Relaxed point defects in Sb2TeSe2 (R-3m)

Each is one defect in a periodic cell, named by the atoms that it adds and removes. Nearby atoms may have rearranged, and its site needn't be the most stable one. Unless it was free, the lattice is the bulk crystal's, which may come from another functional.

One Se vacancy (Sb20Se19Te10), loosely relaxed in r2SCAN+rVV10:
49
Lattice="10.2912 -3.565 0 -4.1165 2.3767 -9.8618 0 14.2599 0" pbc="T T T"
Te 0.012 9.534 -9.859
Te 4.127 9.519 -9.847
Te 2.059 13.091 -9.812
Sb 2.133 8.179 -7.931
Sb -2.022 8.307 -7.853
Sb 6.293 8.362 -7.907
Sb -0.052 4.73 -7.754
Sb 4.123 4.768 -7.77
Sb 0.054 11.842 -7.753
Sb 4.037 11.872 -7.836
Sb 2.03 1.223 -7.744
Sb 6.106 1.202 -7.748
Sb -2.034 15.462 -7.718
Se 4.11 7.098 -6.357
Se 6.253 10.677 -6.364
Se 4.068 0.06 -6.258
Se 1.968 3.618 -6.269
Se 6.153 3.583 -6.314
Se -0.015 7.117 -6.344
Se -2.04 10.66 -6.334
Se 2.059 10.7 -6.336
Se -2.228 3.559 -6.213
Se -0.042 14.334 -6.247
Se 4.151 2.399 -3.56
Se 2.051 5.946 -3.552
Se 6.175 5.981 -3.57
Se 0.01 9.44 -3.589
Se 4.171 9.574 -3.55
Se 2.136 13.005 -3.596
Se 0.011 2.339 -3.539
Se 8.16 2.394 -3.536
Se 8.311 9.474 -3.534
Sb 6.112 1.033 -2.169
Sb 4.214 12 -2.205
Sb 2.119 1.191 -2.087
Sb 8.189 4.73 -2.112
Sb 4.101 4.788 -2.05
Sb 6.215 8.373 -2.08
Sb 0.036 11.804 -2.097
Sb 8.354 -2.385 -1.953
Sb -0.011 4.757 -2.037
Sb 2.067 8.321 -2.049
Te 2.03 3.552 -0.054
Te -0.004 14.253 -0.1
Te 4.121 0.014 -0.037
Te 8.2 0.005 -0.018
Te 6.121 3.494 -0.014
Te 10.277 3.559 -0.03
Te 2.128 10.733 -0.047

One Se vacancy (Sb20Se19Te10, charge +2), loosely relaxed in HSE06:
49
Lattice="10.2912 -3.565 0 -4.1165 2.3767 -9.8618 0 14.2599 0" pbc="T T T"
Te 2.069 13.11 -9.764
Te 0.051 2.347 -9.682
Te 4.107 2.36 -9.68
Sb 6.075 1.234 -7.859
Sb 0.045 11.921 -7.899
Sb 4.081 11.91 -7.933
Sb 2.09 1.159 -7.786
Sb 4.108 4.649 -7.837
Sb -2.036 8.345 -7.807
Sb 0.034 4.552 -7.744
Sb -1.914 15.463 -7.694
Sb 6.092 8.329 -7.551
Sb 2.013 8.386 -7.613
Se 4.175 -0.04 -6.357
Se 6.11 3.575 -6.383
Se 1.99 10.768 -6.357
Se -1.921 3.432 -6.26
Se 2.066 3.581 -6.295
Se -0.046 7.302 -6.293
Se 6.177 10.605 -6.334
Se -2.154 10.679 -6.342
Se -0.031 14.165 -6.306
Se 3.991 7.281 -6.201
Se 0.218 2.113 -3.556
Se 4.172 2.423 -3.574
Se 8.147 2.506 -3.556
Se -0.05 9.497 -3.607
Se 8.275 9.464 -3.552
Se 3.98 9.556 -3.555
Se 2.083 12.976 -3.581
Se 2.014 5.887 -3.528
Se 6.141 6.054 -3.534
Sb 8.207 4.793 -2.163
Sb 8.58 -2.568 -2.148
Sb 2.17 1.161 -2.093
Sb 6.177 1.515 -2.101
Sb 4.078 4.846 -2.062
Sb 2.069 8.333 -2.055
Sb 3.888 11.725 -2.128
Sb -0.029 11.761 -2.144
Sb 0.136 4.881 -1.863
Sb 6.244 8.253 -1.929
Te 2.059 10.723 -0.163
Te 6.146 3.528 -0.126
Te 2.071 3.557 -0.085
Te 4.072 7.131 -0.088
Te 8.238 7.144 -0.093
Te -0.025 7.158 -0.1
Te -0.016 14.268 -0.109

One Se vacancy (Sb20Se19Te10), relaxed in HSE06:
49
Lattice="10.2912 -3.565 0 -4.1165 2.3767 -9.8618 0 14.2599 0" pbc="T T T"
Te 2.047 5.87 -9.772
Te -4.077 9.516 -9.805
Te 0.111 9.485 -9.776
Te 2.025 13.031 -9.777
Te -1.923 13.087 -9.79
Te 4.205 9.476 -9.732
Sb -2.02 8.399 -7.954
Sb 6.394 8.463 -7.962
Sb 3.879 11.806 -7.967
Sb 1.95 1.189 -7.786
Sb 0.182 4.874 -7.767
Sb 2.249 8.111 -7.808
Sb 0.015 11.771 -7.836
Sb 5.978 1.157 -7.657
Sb 4.188 4.753 -7.722
Sb -2.135 15.553 -7.475
Se 0.136 7.026 -6.353
Se -1.935 10.534 -6.377
Se 2.107 10.661 -6.379
Se 3.886 0.163 -6.303
Se 6.144 3.492 -6.335
Se 2.039 3.626 -6.322
Se 4.159 6.974 -6.315
Se 6.353 10.607 -6.303
Se -0.066 14.418 -6.246
Se 7.732 -0.069 -6.062
Se 2.065 13.039 -3.692
Se 3.962 2.463 -3.585
Se 6.311 5.896 -3.562
Se 8.396 9.267 -3.621
Se 0.191 9.442 -3.582
Se -0.125 2.479 -3.512
Se 8.309 2.547 -3.524
Se 4.277 9.272 -3.544
Se 2.101 5.943 -3.421
Sb 4.211 12.462 -2.362
Sb 8.362 4.781 -2.263
Sb 6.312 8.244 -2.253
Sb 5.723 0.93 -2.222
Sb 0.072 11.809 -2.196
Sb 1.852 1.361 -2.129
Sb 3.985 4.675 -1.956
Sb -0.063 4.93 -2
Sb 2.29 8.34 -1.967
Sb 8.371 -2.276 -1.801
Te 3.952 0.021 -0.207
Te -0.034 14.256 -0.163
Te 8.098 0.031 -0.137
Te 2.01 3.513 -0.102

Sb in place of one Te atom (Sb21Se20Te9, charge +1), relaxed in r2SCAN+rVV10:
50
Lattice="10.2912 -3.565 0 -4.1165 2.3767 -9.8618 0 14.2599 0" pbc="T T T"
Te 0.168 2.314 -9.809
Te -1.975 5.902 -9.765
Te 2.136 5.914 -9.845
Te 6.192 5.955 -9.817
Te -0.049 9.481 -9.847
Te 1.914 13.045 -9.844
Te 4.118 2.321 -9.674
Sb -0.158 11.89 -7.96
Sb 2.087 8.329 -7.89
Sb 6.226 1.234 -7.798
Sb 4.149 4.718 -7.826
Sb -2.012 8.255 -7.777
Sb 4.085 11.973 -7.768
Sb -2.058 15.6 -7.844
Sb 2.089 1.188 -7.678
Sb 0.101 4.717 -7.734
Sb 6.11 8.37 -7.63
Se 2.085 10.863 -6.415
Se -0.299 14.348 -6.383
Se 6.268 3.519 -6.293
Se 0.097 7.143 -6.319
Se 4.077 7.193 -6.276
Se -2.161 10.747 -6.278
Se 6.056 10.762 -6.272
Se 4.111 0.034 -6.228
Se -1.912 3.54 -6.229
Se 2.087 3.491 -6.204
Se 5.979 -1.157 -3.786
Se 2.093 13.057 -3.659
Se 4.463 2.467 -3.643
Se 6.21 5.929 -3.576
Se 0.038 9.425 -3.641
Se 4.029 9.472 -3.61
Se 8.039 9.466 -3.635
Se 8.416 2.349 -3.514
Se 2.065 5.792 -3.511
Se -0.046 1.913 -2.894
Sb 7.74 11.77 -2.252
Sb 6.319 1.249 -2.204
Sb 1.998 8.359 -2.158
Sb 4.208 4.754 -2.123
Sb 8.321 4.812 -2.084
Sb 4.012 11.781 -2.137
Sb -0.088 12.123 -2.121
Sb 2.453 0.961 -2.004
Sb 6.103 8.254 -1.983
Sb 0.08 4.813 -1.803
Sb -0.019 0.408 -0.545
Te 8.265 7.197 -0.095
Te 1.938 10.727 -0.109

Sb in place of one Te atom (Sb39Se38Te18, charge -1), relaxed in r2SCAN+rVV10:
95
Lattice="-4.1165 9.5066 -9.8618 -14.4077 3.565 0 -4.1165 11.8833 9.8618" pbc="T T T"
Sb -6.129 8.346 -7.908
Sb -16.524 11.896 -7.905
Sb -12.371 11.833 -7.782
Sb -8.247 11.876 -7.815
Se -4.126 7.149 -6.36
Se -6.162 10.676 -6.362
Se -16.491 14.238 -6.36
Se -14.37 10.66 -6.316
Se -10.277 10.679 -6.311
Se -12.358 14.241 -6.32
Se -8.234 14.245 -6.321
Se -10.249 5.976 -3.526
Se -6.171 5.961 -3.549
Se -16.462 9.51 -3.539
Se -12.342 9.5 -3.536
Se -8.216 9.514 -3.54
Se -4.108 9.515 -3.531
Se -14.401 13.075 -3.53
Se -10.29 13.065 -3.539
Se -6.164 13.065 -3.54
Se -16.46 16.648 -3.529
Se -12.34 16.649 -3.541
Se -8.227 16.583 -3.548
Sb -4.134 4.743 -2.066
Sb -8.244 4.793 -2.073
Sb -14.397 8.326 -2.058
Sb -10.267 8.302 -2.074
Sb -6.193 15.449 -2.075
Sb -10.246 15.458 -2.081
Sb -12.335 19.034 -2.06
Sb -6.153 8.325 -2.039
Sb -16.462 11.892 -2.045
Sb -12.331 11.896 -2.034
Sb -8.229 11.881 -2.041
Sb -18.512 15.469 -2.039
Sb -14.39 15.453 -2.046
Sb -16.458 19.034 -2.041
Sb -8.223 19.075 -1.952
Sb -0.002 0.001 0.001
Te -10.278 3.564 0.006
Te -6.178 3.567 0
Te -2.063 3.582 0.004
Te -12.344 7.141 0.008
Te -8.231 7.132 0.004
Te -4.118 7.131 0.006
Te -14.409 10.696 0.008
Te -10.292 10.7 0.009
Te -6.178 10.699 0.003
Te -16.464 14.256 0
Te -12.351 14.255 -0.002
Te -8.235 14.26 -0.003
Te -18.524 17.824 -0.001
Te -14.411 17.825 0.001
Te -10.301 17.815 -0.004
Te -20.58 21.375 -0.001
Te -16.466 21.39 0.004
Te -12.367 21.392 -0.004
Sb -14.424 5.883 1.957
Sb -6.184 5.922 2.045
Sb -4.129 9.486 2.041
Sb -14.414 13.076 2.044
Sb -10.311 13.06 2.039
Sb -6.183 13.065 2.047
Sb -16.491 16.628 2.042
Sb -10.31 5.924 2.063
Sb -16.453 9.507 2.079
Sb -12.396 9.496 2.084
Sb -8.253 9.5 2.05
Sb -12.376 16.649 2.078
Sb -8.246 16.627 2.06
Sb -18.51 20.216 2.069
Sb -14.401 20.167 2.076
Se -10.302 8.305 3.546
Se -6.181 8.309 3.533
Se -16.479 11.89 3.544
Se -12.353 11.889 3.541
Se -8.241 11.879 3.534
Se -18.536 15.441 3.534
Se -14.425 15.444 3.546
Se -6.181 15.447 3.543
Se -10.301 15.457 3.541
Se -16.471 18.994 3.55
Se -12.391 18.981 3.528
Se -14.417 8.371 3.551
Se -14.411 10.71 6.325
Se -10.286 10.714 6.322
Se -12.368 14.28 6.316
Se -8.275 14.298 6.321
Se -6.154 10.719 6.363
Se -16.484 14.282 6.367
Se -18.521 17.807 6.363
Sb -14.399 13.081 7.818
Sb -10.274 13.122 7.787
Sb -6.123 13.061 7.909
Sb -16.52 16.609 7.918

Sb in place of one Te atom (Sb21Se20Te9, charge -1), relaxed in HSE06:
50
Lattice="10.2912 -3.565 0 -4.1165 2.3767 -9.8618 0 14.2599 0" pbc="T T T"
Te 2.053 5.932 -9.85
Te -2.046 5.953 -9.854
Te -4.115 9.507 -9.861
Sb 6.161 1.144 -7.946
Sb 4.13 11.89 -7.917
Sb -2.127 15.465 -7.934
Sb 2.049 1.139 -7.776
Sb 0 4.738 -7.838
Sb 4.133 4.76 -7.797
Sb -2.091 8.322 -7.804
Sb 2.001 8.313 -7.847
Sb 6.173 8.324 -7.841
Sb 0.022 11.868 -7.773
Se 4.116 -0.007 -6.404
Se -2.101 3.547 -6.419
Se 2.046 3.558 -6.35
Se -0.035 7.128 -6.36
Se 4.093 7.138 -6.371
Se 1.986 10.681 -6.357
Se 6.136 10.726 -6.404
Se 0.073 14.221 -6.351
Se 6.18 3.668 -6.349
Se -2.071 10.733 -6.342
Se 6.099 -1.147 -3.522
Se 8.257 2.337 -3.533
Se 0.03 2.353 -3.467
Se 4.208 2.401 -3.522
Se 2.095 5.919 -3.504
Se 6.226 5.936 -3.516
Se 0.008 9.384 -3.529
Se 4.132 9.504 -3.522
Se 8.276 9.524 -3.455
Se 2.055 13.082 -3.466
Sb 6.148 1.205 -2.111
Sb 8.269 4.744 -2.078
Sb 2.042 8.309 -2.083
Sb 4.12 11.932 -2.088
Sb -0.001 4.736 -2.033
Sb 4.178 4.748 -2.045
Sb 6.175 8.333 -2.03
Sb 8.289 -2.39 -1.938
Sb 2.024 1.163 -1.931
Sb 0.008 11.943 -1.921
Sb -0.002 0.001 -0.009
Te 4.115 -0.008 -0.003
Te 8.252 -0.001 -0.008
Te 4.131 7.135 -0.013
Te 8.228 7.117 -0.015
Te 2.041 10.693 -0.005
Te 6.175 10.701 -0.014

Sb in place of one Te atom (Sb21Se20Te9, atomic moments summing to 0.7 μB), relaxed in HSE06:
50
Lattice="10.2912 -3.565 0 -4.1165 2.3767 -9.8618 0 14.2599 0" pbc="T T T"
Te 2.051 5.924 -9.855
Te -2.046 5.96 -9.857
Te -4.114 9.506 -9.861
Sb 6.159 1.15 -7.948
Sb 1.983 8.302 -7.852
Sb 4.13 11.888 -7.919
Sb -2.122 15.457 -7.935
Sb 2.043 1.139 -7.763
Sb -0.015 4.73 -7.831
Sb 4.131 4.765 -7.786
Sb -2.091 8.33 -7.791
Sb 6.175 8.328 -7.841
Sb 0.018 11.859 -7.755
Se 4.112 0.008 -6.398
Se -2.092 3.545 -6.403
Se 4.092 7.142 -6.368
Se 6.151 10.731 -6.399
Se 2.039 3.552 -6.33
Se 6.182 3.693 -6.329
Se -0.041 7.117 -6.338
Se -2.063 10.731 -6.319
Se 1.976 10.673 -6.348
Se 0.071 14.216 -6.322
Se 8.249 2.338 -3.557
Se 6.1 -1.139 -3.549
Se 0.017 2.348 -3.471
Se 4.218 2.41 -3.531
Se 2.095 5.915 -3.511
Se 6.231 5.945 -3.541
Se 0.005 9.358 -3.549
Se 4.136 9.512 -3.541
Se 8.265 9.525 -3.469
Se 2.056 13.069 -3.47
Sb 6.156 1.213 -2.126
Sb 8.269 4.737 -2.088
Sb 2.046 8.303 -2.096
Sb 4.124 11.933 -2.099
Sb -0.004 4.731 -2.033
Sb 4.195 4.761 -2.04
Sb 6.188 8.342 -2.037
Sb 8.289 -2.385 -1.939
Sb 2.023 1.168 -1.927
Sb 0.012 11.932 -1.92
Te 4.117 -0.002 -0.009
Te 8.249 -0.01 -0.004
Te 4.131 7.144 -0.008
Te 8.227 7.112 -0.012
Te 2.043 10.699 -0.01
Te 6.176 10.697 -0.01
Sb -0.002 14.259 -0.009

Sb in place of one Te atom (Sb21Se20Te9, charge +1), relaxed in HSE06:
50
Lattice="10.2912 -3.565 0 -4.1165 2.3767 -9.8618 0 14.2599 0" pbc="T T T"
Te 0.192 2.33 -9.855
Te -0.062 9.431 -9.854
Te 2.15 5.878 -9.766
Te -4.076 9.529 -9.792
Te 1.899 13.045 -9.813
Te 4.137 2.353 -9.656
Te -1.965 5.932 -9.691
Sb -0.04 11.838 -8.026
Sb -1.85 1.416 -7.879
Sb 6.261 1.361 -7.894
Sb 4.099 4.723 -7.916
Sb 2.067 8.227 -7.927
Sb 0.139 4.706 -7.689
Sb -2.036 8.289 -7.7
Sb 4.028 11.935 -7.665
Sb 2.105 1.135 -7.647
Sb 6.045 8.385 -7.473
Se 1.965 10.878 -6.429
Se -0.179 14.334 -6.433
Se -1.792 3.507 -6.271
Se 2.129 3.492 -6.264
Se 6.334 3.488 -6.313
Se 0.133 7.128 -6.336
Se 4.022 7.213 -6.27
Se -2.257 10.743 -6.253
Se 4.015 -0.006 -6.246
Se 5.972 10.77 -6.23
Se 6.077 -0.969 -3.933
Se 4.547 2.477 -3.7
Se -0.007 9.325 -3.631
Se 3.911 9.495 -3.576
Se 7.967 9.513 -3.638
Se 2.096 13.088 -3.567
Se 8.521 2.363 -3.508
Se 2.129 5.72 -3.451
Se 6.224 5.914 -3.5
Se -0.186 1.887 -2.798
Sb 6.407 1.219 -2.397
Sb 7.642 11.822 -2.403
Sb 4.258 4.714 -2.193
Sb 1.966 8.39 -2.163
Sb -0.158 12.187 -2.18
Sb 8.349 4.808 -2.053
Sb 3.883 11.672 -2.053
Sb 2.443 0.921 -1.931
Sb 6.121 8.231 -1.822
Sb 0.136 4.863 -1.723
Sb -0.045 0.405 -0.609
Te 8.277 7.224 -0.153
Te 1.864 10.744 -0.221

One Te vacancy (Sb20Se20Te9), loosely relaxed in r2SCAN+rVV10:
49
Lattice="10.2912 -3.565 0 -4.1165 2.3767 -9.8618 0 14.2599 0" pbc="T T T"
Te -4.107 9.493 -9.858
Te 4.163 9.526 -9.86
Te -0.044 2.373 -9.838
Te -2.089 5.907 -9.838
Te 2.061 5.94 -9.797
Te 0.009 9.491 -9.809
Te -2.117 13.098 -9.829
Sb -0.101 11.927 -8.017
Sb 1.966 1.27 -7.921
Sb 4.067 4.72 -7.895
Sb 2.178 8.34 -7.901
Sb 0.013 4.808 -7.799
Sb -1.993 8.201 -7.849
Sb 6.196 8.257 -7.785
Sb -2.212 15.552 -7.754
Sb 4.194 11.93 -7.603
Sb 6.152 1.052 -7.529
Se 2.025 3.559 -6.35
Se -2.049 10.683 -6.378
Se 2.227 10.826 -6.358
Se -0.288 14.46 -6.421
Se 6.174 3.328 -6.307
Se 0.014 7.128 -6.329
Se 4.129 7.053 -6.337
Se 6.137 10.691 -6.18
Se 4.036 0.038 -6.141
Se -2.063 3.594 -6.142
Se 8.251 9.451 -3.686
Se 1.932 13.169 -3.703
Se 0.021 2.331 -3.641
Se 0.049 9.452 -3.55
Se 4.134 9.466 -3.553
Se 6.173 -1.187 -3.513
Se 8.275 2.32 -3.504
Se 4.052 2.382 -3.519
Se 2.055 5.889 -3.543
Se 6.181 5.898 -3.535
Sb 1.983 1.184 -2.256
Sb 8.593 -2.68 -2.068
Sb 4.025 4.689 -2.064
Sb 8.322 4.823 -2.066
Sb 6.134 8.241 -2.065
Sb 1.981 8.41 -2.129
Sb 6.258 1.047 -2.009
Sb -0.004 4.801 -2.03
Sb 4.264 11.875 -2.023
Sb -0.053 12.501 -2.044
Te 6.197 10.682 -0.082
Te 8.252 -0.088 -0.003

One Te vacancy (Sb20Se20Te9, charge +2), loosely relaxed in HSE06:
49
Lattice="10.2912 -3.565 0 -4.1165 2.3767 -9.8618 0 14.2599 0" pbc="T T T"
Te -0.012 2.401 -9.848
Te 0.005 9.503 -9.8
Te 4.199 9.517 -9.84
Te -2.051 13.106 -9.819
Sb 1.771 1.333 -7.96
Sb -0.178 11.906 -8.037
Sb 4.058 4.663 -7.926
Sb -1.98 8.197 -7.947
Sb 2.368 8.457 -7.873
Sb -0.058 4.88 -7.76
Sb 6.236 8.173 -7.807
Sb -2.257 15.623 -7.734
Sb 6.081 1.005 -7.489
Sb 4.341 11.943 -7.509
Se -0.324 14.507 -6.482
Se 6.036 3.313 -6.397
Se 1.949 3.646 -6.423
Se -0.043 7.135 -6.393
Se 4.192 7.065 -6.39
Se -2.061 10.677 -6.428
Se 2.387 10.713 -6.384
Se -2.084 3.646 -6.179
Se 6.257 10.713 -6.193
Se 4.255 -0.119 -5.991
Se 1.919 13.183 -3.874
Se -0.083 2.352 -3.672
Se 8.258 9.42 -3.687
Se 3.786 2.352 -3.483
Se 6.219 5.929 -3.473
Se 1.981 5.998 -3.475
Se 0.136 9.751 -3.468
Se 6.496 -1.443 -3.385
Se 8.235 2.388 -3.437
Se 4.226 9.418 -3.442
Sb 1.833 1.121 -2.358
Sb 0.093 12.06 -2.377
Sb 8.43 -2.556 -2.134
Sb -0.063 4.892 -2.058
Sb 6.232 8.184 -2.108
Sb 3.807 4.607 -1.991
Sb 8.155 4.872 -1.919
Sb 2.115 8.399 -1.938
Sb 4.403 11.731 -1.907
Sb 6.35 1.16 -1.83
Te 6.169 3.563 -0.069
Te 8.225 -0.043 -0.047
Te 1.975 3.547 -0.026
Te -0.002 7.127 -0.002
Te 6.185 10.662 -0.018

One Te vacancy (Sb20Se20Te9), relaxed in HSE06:
49
Lattice="10.2912 -3.565 0 -4.1165 2.3767 -9.8618 0 14.2599 0" pbc="T T T"
Te 4.111 2.326 -9.86
Te -0.066 2.387 -9.854
Te -2.088 5.888 -9.846
Te 2.053 5.949 -9.759
Te 6.177 5.911 -9.838
Te 0.018 9.486 -9.81
Te -2.124 13.076 -9.846
Sb -0.189 11.941 -8.096
Sb 1.823 1.343 -8.005
Sb 4.033 4.739 -7.976
Sb 2.313 8.468 -7.952
Sb -2.012 8.043 -7.862
Sb 0.058 4.888 -7.837
Sb 6.244 8.17 -7.757
Sb -2.299 15.577 -7.7
Sb 6.147 0.923 -7.519
Sb 4.306 12 -7.516
Se -0.32 14.457 -6.516
Se 6.214 3.227 -6.409
Se 1.985 3.583 -6.425
Se -0.048 7.072 -6.355
Se 4.167 7.088 -6.394
Se -2.071 10.696 -6.414
Se 2.339 10.817 -6.428
Se -2.124 3.512 -6.154
Se 4.133 -0.022 -6.099
Se 6.183 10.728 -6.142
Se 1.912 13.258 -3.771
Se -0.023 2.351 -3.678
Se 8.263 9.501 -3.671
Se 4.008 2.456 -3.53
Se 2.026 5.882 -3.483
Se 0.03 9.394 -3.476
Se 4.126 9.416 -3.459
Se 6.224 -1.204 -3.408
Se 8.282 2.267 -3.447
Se 6.194 5.918 -3.444
Sb 1.966 1.222 -2.403
Sb 8.604 -2.665 -2.131
Sb -0.011 12.64 -2.111
Sb 3.942 4.678 -2.046
Sb -0.04 4.833 -2.03
Sb 8.34 4.865 -1.996
Sb 6.07 8.156 -1.992
Sb 1.994 8.424 -2.049
Sb 6.332 1.014 -1.926
Sb 4.344 11.837 -1.92
Te 6.187 10.682 -0.06
Te 8.313 7.14 -0.014

Te in place of one Se atom (Sb20Se19Te11), relaxed in r2SCAN+rVV10:
50
Lattice="10.2912 -3.565 0 -4.1165 2.3767 -9.8618 0 14.2599 0" pbc="T T T"
Te 6.173 5.933 -9.851
Te 2.065 5.96 -9.859
Te 0.006 9.508 -9.85
Te 4.116 9.506 -9.84
Te -2.068 13.055 -9.829
Te -4.101 16.624 -9.847
Sb 2.038 1.187 -7.803
Sb 6.152 1.195 -7.819
Sb 0.009 4.741 -7.825
Sb 4.112 4.74 -7.816
Sb -2.059 8.31 -7.788
Sb 2.057 8.291 -7.796
Sb 6.172 8.298 -7.786
Sb 0.001 11.88 -7.792
Sb 4.094 11.876 -7.801
Sb -2.062 15.445 -7.8
Se 4.069 0.046 -6.314
Se -2.059 3.6 -6.325
Se 2.035 3.573 -6.311
Se 6.154 3.572 -6.306
Se -0.021 7.12 -6.305
Se 4.102 7.115 -6.307
Se -2.066 10.701 -6.292
Se 2.051 10.707 -6.304
Se 6.153 10.707 -6.28
Se -0.012 14.275 -6.295
Te 6.197 -1.235 -3.811
Se 0.044 2.369 -3.56
Se 4.124 2.389 -3.56
Se 8.254 2.391 -3.559
Se 6.202 5.934 -3.551
Se 0.026 9.488 -3.551
Se 8.282 9.471 -3.56
Se 2.07 13.041 -3.555
Se 2.082 5.943 -3.55
Se 4.126 9.471 -3.546
Sb 8.295 -2.407 -2.077
Sb 2.073 1.191 -2.054
Sb 6.189 1.234 -2.091
Sb 0.004 4.757 -2.052
Sb 4.125 4.774 -2.061
Sb 8.247 4.764 -2.051
Sb 4.08 11.855 -2.06
Sb 2.066 8.315 -2.044
Sb 6.187 8.316 -2.043
Sb 0.019 11.876 -2.049
Te 4.123 -0.004 -0.021
Te 8.226 -0.005 -0.018
Te 2.059 3.567 -0.005
Te 6.182 10.698 -0.003

Te in place of one Se atom (Sb20Se19Te11), relaxed in HSE06:
50
Lattice="10.2912 -3.565 0 -4.1165 2.3767 -9.8618 0 14.2599 0" pbc="T T T"
Te 2.06 5.957 -9.856
Te 6.172 5.94 -9.847
Te 0.008 9.507 -9.85
Te 4.119 9.504 -9.842
Te -2.07 13.058 -9.826
Te -4.098 16.623 -9.847
Sb 2.051 1.172 -7.823
Sb 6.161 1.191 -7.847
Sb -0.01 4.724 -7.842
Sb 4.114 4.73 -7.841
Sb -2.058 8.302 -7.812
Sb 2.067 8.298 -7.826
Sb 6.17 8.315 -7.802
Sb 0.005 11.877 -7.819
Sb 4.089 11.86 -7.825
Sb -2.06 15.44 -7.827
Se 4.093 0.032 -6.369
Se -2.07 3.583 -6.374
Se 2.03 3.569 -6.376
Se 6.158 3.568 -6.367
Se -0.011 7.121 -6.373
Se 4.101 7.113 -6.367
Se -2.069 10.696 -6.356
Se 2.048 10.712 -6.353
Se -0.006 14.272 -6.358
Se 6.16 10.717 -6.337
Te 6.191 -1.225 -3.781
Se 0.031 2.365 -3.507
Se 4.127 2.392 -3.509
Se 8.25 2.386 -3.496
Se 2.084 5.945 -3.49
Se 6.196 5.94 -3.486
Se 0.028 9.496 -3.492
Se 4.126 9.48 -3.488
Se 8.279 9.478 -3.501
Se 2.066 13.042 -3.496
Sb 8.281 -2.402 -2.057
Sb 6.18 1.227 -2.072
Sb 2.075 1.203 -2.025
Sb 0.008 4.757 -2.021
Sb 4.122 4.774 -2.032
Sb 8.248 4.77 -2.027
Sb 2.071 8.321 -2.02
Sb 6.187 8.326 -2.008
Sb 0.013 11.883 -2.024
Sb 4.084 11.867 -2.037
Te 4.122 -0.008 -0.015
Te 8.227 -0.009 -0.024
Te 2.054 3.57 -0.007
Te 6.184 10.7 -0.001

One interstitial Sb atom (Sb21Se20Te10, charge +1), loosely relaxed in r2SCAN+rVV10:
51
Lattice="10.2912 -3.565 0 -4.1165 2.3767 -9.8618 0 14.2599 0" pbc="T T T"
Te 6.147 5.905 -9.752
Te 0.001 9.526 -9.77
Te -2.083 12.922 -9.826
Te 1.997 13.126 -9.772
Te 2.077 6.1 -9.744
Te 4.101 9.607 -9.737
Sb -1.919 15.419 -8.069
Sb 6.138 1.187 -7.912
Sb 4.091 4.68 -7.838
Sb 0.104 4.779 -7.816
Sb 0.013 11.923 -7.809
Sb 3.956 11.976 -7.798
Sb 2.019 1.183 -7.716
Sb 6.112 8.128 -7.678
Sb 2.074 8.345 -7.72
Sb -2.057 8.266 -7.644
Se -1.953 3.481 -6.654
Se 4.008 0.125 -6.285
Se 6.158 3.465 -6.313
Se 1.992 3.615 -6.263
Se 4.094 7.021 -6.252
Se 6.172 10.882 -6.322
Se -0.025 14.333 -6.306
Se -0.021 7.163 -6.192
Se -2.14 10.645 -6.238
Se 2.035 10.809 -6.236
Se 6.828 0.136 -4.163
Sb 6.133 11.969 -3.965
Se 0.027 2.293 -3.567
Se 8.419 9.299 -3.555
Se 0.029 9.43 -3.589
Se 2.027 12.977 -3.594
Se 4.04 2.547 -3.512
Se 2.037 5.896 -3.548
Se 6.212 5.992 -3.463
Se 4.001 9.32 -3.526
Se 8.243 2.653 -3.388
Sb 8.42 -2.618 -2.187
Sb 2.021 8.208 -2.057
Sb 0.07 11.775 -2.055
Sb 3.881 11.751 -2.079
Sb 2.068 1.191 -1.987
Sb 6.161 1.516 -2.046
Sb -0.046 4.673 -1.962
Sb 4.082 4.825 -2.038
Sb 8.29 4.907 -1.929
Sb 6.154 8.246 -1.897
Te 4.155 -0.019 -0.104
Te 8.161 -0.031 -0.054
Te 2.039 3.579 -0.027
Te 0.034 14.197 -0.047

One interstitial Sb atom (Sb21Se20Te10, charge +3), relaxed in HSE06:
51
Lattice="10.2912 -3.565 0 -4.1165 2.3767 -9.8618 0 14.2599 0" pbc="T T T"
Te 2.045 5.979 -9.854
Te -2.109 5.903 -9.83
Te -0.066 9.503 -9.748
Te 2.087 13.214 -9.746
Sb 6.224 8.112 -8.284
Sb 1.897 8.327 -7.963
Sb -2.078 15.492 -7.951
Sb -0.155 4.818 -7.934
Sb 6.123 1.137 -7.765
Sb 4.055 4.55 -7.775
Sb -2.117 8.205 -7.752
Sb 4.124 11.844 -7.776
Sb 0.193 12.047 -7.733
Sb 2.127 1.265 -7.509
Se 4.305 6.967 -6.521
Se -2.111 10.632 -6.462
Se 6.203 10.756 -6.455
Se -2.104 3.57 -6.41
Se -0.088 7.15 -6.371
Se 6.127 3.462 -6.326
Se 2.038 10.786 -6.327
Se 0.048 14.309 -6.271
Se 4.114 0.017 -6.228
Se 2.104 3.57 -6.195
Sb 6.194 8.286 -4.939
Se -0.044 2.373 -3.671
Se 8.24 2.355 -3.636
Se 2.02 5.892 -3.587
Se 6.224 -1.09 -3.538
Se 4.161 2.373 -3.453
Se 0.028 9.412 -3.54
Se 2.15 13.052 -3.496
Se 6.151 5.869 -3.412
Se 4.186 9.573 -3.395
Se 8.049 9.656 -3.347
Sb -0.071 4.68 -2.352
Sb 8.295 -2.171 -2.099
Sb 6.224 1.239 -2.09
Sb 8.231 4.79 -2.088
Sb 1.871 8.163 -2.13
Sb 4.17 11.995 -2.114
Sb 2.214 1.125 -1.939
Sb 4.119 4.709 -1.908
Sb 0.152 11.878 -1.903
Sb 6.107 8.546 -1.601
Te -0.024 6.991 -0.119
Te 2.124 10.701 -0.114
Te 4.172 0.036 -0.035
Te 8.235 -0.005 -0.007
Te 8.234 7.127 -0.006
Te 0.017 14.223 -0.011
